Relaxed surfaces of CaBi2 (Cmcm)

Miller indices refer to the conventional cell with roughly a = 4.7 Å, b = 17.1 Å, c = 4.6 Å. A slab's termination, or an adsorbate's site, needn't be the most stable one. Unless it was free, the lattice is the bulk crystal's, which may come from another functional.

A (021) slab (8 Bi and 4 Ca atoms), relaxed in RPBE:
12
Lattice="4.8539 0 0 2.4269 9.8754 0 0 0 22.225" pbc="T T F"
Bi 4.854 6.323 7.623
Bi 4.854 1.887 8.013
Ca 2.427 8.463 8.615
Ca 2.427 4.524 9.159
Bi 2.427 1.093 9.861
Bi 4.854 7.033 10.605
Bi 4.854 3.996 11.62
Bi 4.854 0.061 12.364
Ca 2.427 6.506 13.066
Ca 2.427 2.566 13.61
Bi 4.854 9.143 14.212
Bi 4.854 4.707 14.602

A (021) slab with H added as an adsorbate (16 Bi, 8 Ca and 1 H atoms), relaxed in RPBE with the first 12 atoms held:
25
Lattice="9.7077 0 0 2.4269 9.8754 0 0 0 22.225" pbc="T T F"
Bi 4.854 6.323 6.373
Bi 9.708 6.323 6.373
Bi 4.854 1.887 6.763
Bi 9.708 1.887 6.763
Ca 2.427 8.463 7.365
Ca 7.281 8.463 7.365
Ca 2.427 4.524 7.909
Ca 7.281 4.524 7.909
Bi 2.427 1.093 8.611
Bi 7.281 1.093 8.611
Bi 4.854 7.033 9.355
Bi 9.708 7.033 9.355
Bi 9.702 3.93 10.305
Bi 4.84 4.029 10.374
Bi 2.44 9.85 11.077
Bi 7.279 9.872 11.099
Ca 2.255 6.44 11.761
Ca 7.452 6.462 11.764
Ca 2.469 2.431 12.254
Ca 7.227 2.508 12.266
Bi 4.851 8.957 12.936
Bi 9.726 9.107 12.939
Bi 9.721 4.499 13.324
Bi 4.848 4.912 13.411
H 4.858 2.991 13.521

A (021) slab with H added as an adsorbate (16 Bi, 8 Ca and 1 H atoms), relaxed in RPBE with the first 12 atoms held:
25
Lattice="9.7077 0 0 2.4269 9.8754 0 0 0 22.225" pbc="T T F"
Bi 4.854 6.323 6.373
Bi 9.708 6.323 6.373
Bi 4.854 1.887 6.763
Bi 9.708 1.887 6.763
Ca 2.427 8.463 7.365
Ca 7.281 8.463 7.365
Ca 2.427 4.524 7.909
Ca 7.281 4.524 7.909
Bi 2.427 1.093 8.611
Bi 7.281 1.093 8.611
Bi 4.854 7.033 9.355
Bi 9.708 7.033 9.355
Bi 4.84 3.987 10.384
Bi 9.723 4.042 10.366
Bi 4.856 0.118 11.268
Bi 9.722 0.124 11.286
Ca 2.536 6.538 11.714
Ca 7.163 6.539 11.727
Ca 2.389 2.63 12.403
Ca 7.327 2.713 12.413
Bi 4.871 9.182 13.098
Bi 9.707 9.242 13.224
Bi 9.724 4.982 13.3
Bi 4.831 4.763 13.359
H 7.271 1.079 14.062

A (021) slab with H added as an adsorbate (16 Bi, 8 Ca and 1 H atoms), relaxed in RPBE with the first 12 atoms held:
25
Lattice="9.7077 0 0 2.4269 9.8754 0 0 0 22.225" pbc="T T F"
Bi 4.854 6.323 6.373
Bi 9.708 6.323 6.373
Bi 4.854 1.887 6.763
Bi 9.708 1.887 6.763
Ca 2.427 8.463 7.365
Ca 7.281 8.463 7.365
Ca 2.427 4.524 7.909
Ca 7.281 4.524 7.909
Bi 2.427 1.093 8.611
Bi 7.281 1.093 8.611
Bi 4.854 7.033 9.355
Bi 9.708 7.033 9.355
Bi 9.715 3.994 10.3
Bi 4.9 3.964 10.461
Bi 4.871 0.035 11.091
Bi 2.445 9.837 11.077
Ca 7.249 6.544 11.734
Ca 2.381 6.443 11.797
Ca 7.365 2.371 12.091
Ca 2.335 2.551 12.288
Bi 9.722 9.022 12.919
Bi 4.874 9.149 12.948
Bi 9.504 4.645 13.314
H 3.021 4.706 13.394
Bi 4.956 4.598 13.516

A (021) slab with OH added as an adsorbate (16 Bi, 8 Ca, 1 H and 1 O atoms), relaxed in RPBE with the first 12 atoms held:
26
Lattice="9.7077 0 0 2.4269 9.8754 0 0 0 22.225" pbc="T T F"
Bi 4.854 6.323 6.373
Bi 9.708 6.323 6.373
Bi 4.854 1.887 6.763
Bi 9.708 1.887 6.763
Ca 2.427 8.463 7.365
Ca 7.281 8.463 7.365
Ca 2.427 4.524 7.909
Ca 7.281 4.524 7.909
Bi 2.427 1.093 8.611
Bi 7.281 1.093 8.611
Bi 4.854 7.033 9.355
Bi 9.708 7.033 9.355
Bi 4.825 3.836 10.352
Bi 9.699 4.202 10.597
Bi 2.413 9.767 11.031
Bi 7.308 9.855 11.09
Ca 2.749 6.414 11.805
Ca 6.916 6.433 11.823
Ca 7.659 2.455 12.584
Ca 1.869 2.48 12.796
Bi 4.88 9.085 12.914
Bi 9.704 8.81 12.953
Bi 4.831 4.289 13.378
Bi 9.68 5.74 13.432
O 9.547 2.523 13.851
H 9.494 2.471 14.818

A (021) slab (16 Bi and 8 Ca atoms), relaxed in RPBE with the first 12 atoms held:
24
Lattice="9.7077 0 0 2.4269 9.8754 0 0 0 22.225" pbc="T T F"
Bi 4.854 6.323 6.373
Bi 9.708 6.323 6.373
Bi 4.854 1.887 6.763
Bi 9.708 1.887 6.763
Ca 2.427 8.463 7.365
Ca 7.281 8.463 7.365
Ca 2.427 4.524 7.909
Ca 7.281 4.524 7.909
Bi 2.427 1.093 8.611
Bi 7.281 1.093 8.611
Bi 4.854 7.033 9.355
Bi 9.708 7.033 9.355
Bi 4.857 3.971 10.371
Bi 9.708 3.982 10.358
Bi 4.869 0.065 11.111
Bi 9.719 0.057 11.111
Ca 2.428 6.487 11.803
Ca 7.279 6.487 11.806
Ca 2.422 2.557 12.368
Ca 7.294 2.553 12.368
Bi 4.87 9.118 12.946
Bi 9.716 9.113 12.946
Bi 9.707 4.691 13.347
Bi 4.855 4.69 13.353

A (131) slab with H added as an adsorbate (12 Bi, 6 Ca and 1 H atoms), relaxed in RPBE with the first 9 atoms held:
19
Lattice="6.715 0 0 1.4522 10.065 0 0 0 21.154" pbc="T T F"
Bi 4.473 0.513 6.335
Bi 4.444 7.163 6.286
Bi 2.589 4.558 6.409
Ca 5.932 4.099 6.479
Bi 0.793 1.092 6.59
Ca 1.145 7.746 6.619
Ca 2.833 2.34 9.103
Bi 1.157 5.588 9.191
Bi 2.78 9.085 9.388
Bi 6.229 2.797 9.471
Ca 4.464 6.055 9.482
Bi 6.002 9.435 9.454
Bi 6.424 7.364 12.025
Bi 3.394 1.029 12.147
Bi 4.693 3.888 12.102
Ca 6.712 0.845 12.284
Ca 1.365 4.266 12.265
Bi 2.76 7.789 12.272
H 0.885 2.488 13.381

A (131) slab with H added as an adsorbate (12 Bi, 6 Ca and 1 H atoms), relaxed in RPBE with the first 9 atoms held:
19
Lattice="6.715 0 0 1.4522 10.065 0 0 0 21.154" pbc="T T F"
Bi 4.473 0.513 6.335
Bi 4.444 7.163 6.286
Bi 2.589 4.558 6.409
Ca 5.932 4.099 6.479
Bi 0.793 1.092 6.59
Ca 1.145 7.746 6.619
Ca 2.833 2.34 9.103
Bi 1.157 5.588 9.191
Bi 2.78 9.085 9.388
Bi 6.036 9.408 9.291
Bi 6.155 2.854 9.471
Ca 4.475 6.119 9.519
H 1.992 1.842 11.357
Ca 6.248 0.792 11.975
Bi 6.376 7.474 12.059
Bi 4.865 4.071 12.272
Ca 1.507 4.578 12.253
Bi 2.704 7.998 12.355
Bi 2.96 1.58 12.988

A (131) slab with OH added as an adsorbate (12 Bi, 6 Ca, 1 H and 1 O atoms), relaxed in RPBE with the first 9 atoms held:
20
Lattice="6.715 0 0 1.4522 10.065 0 0 0 21.154" pbc="T T F"
Bi 4.473 0.513 6.335
Bi 4.444 7.163 6.286
Bi 2.589 4.558 6.409
Ca 5.932 4.099 6.479
Bi 0.793 1.092 6.59
Ca 1.145 7.746 6.619
Ca 2.833 2.34 9.103
Bi 1.157 5.588 9.191
Bi 2.78 9.085 9.388
Bi 5.985 9.415 9.397
Bi 6.251 2.776 9.474
Ca 4.456 6.053 9.471
Bi 4.617 3.865 12.035
Bi 6.362 7.403 12.045
Bi 3.583 0.897 12.124
Ca 1.298 4.326 12.34
Bi 2.701 7.775 12.273
Ca 0.153 0.896 12.384
O 0.924 2.573 13.678
H 1.569 2.362 14.371

A (131) slab (12 Bi and 6 Ca atoms), relaxed in RPBE with the first 9 atoms held:
18
Lattice="6.715 0 0 1.4522 10.065 0 0 0 21.154" pbc="T T F"
Bi 4.473 0.513 6.335
Bi 4.444 7.163 6.286
Bi 2.589 4.558 6.409
Ca 5.932 4.099 6.479
Bi 0.793 1.092 6.59
Ca 1.145 7.746 6.619
Ca 2.833 2.34 9.103
Bi 1.157 5.588 9.191
Bi 2.78 9.085 9.388
Bi 5.998 9.382 9.274
Bi 6.171 2.817 9.453
Ca 4.48 6.063 9.542
Ca 6.163 0.678 12.028
Bi 6.522 7.325 12.03
Bi 4.718 3.853 12.225
Ca 1.374 4.299 12.17
Bi 2.829 7.918 12.315
Bi 2.873 1.255 12.389
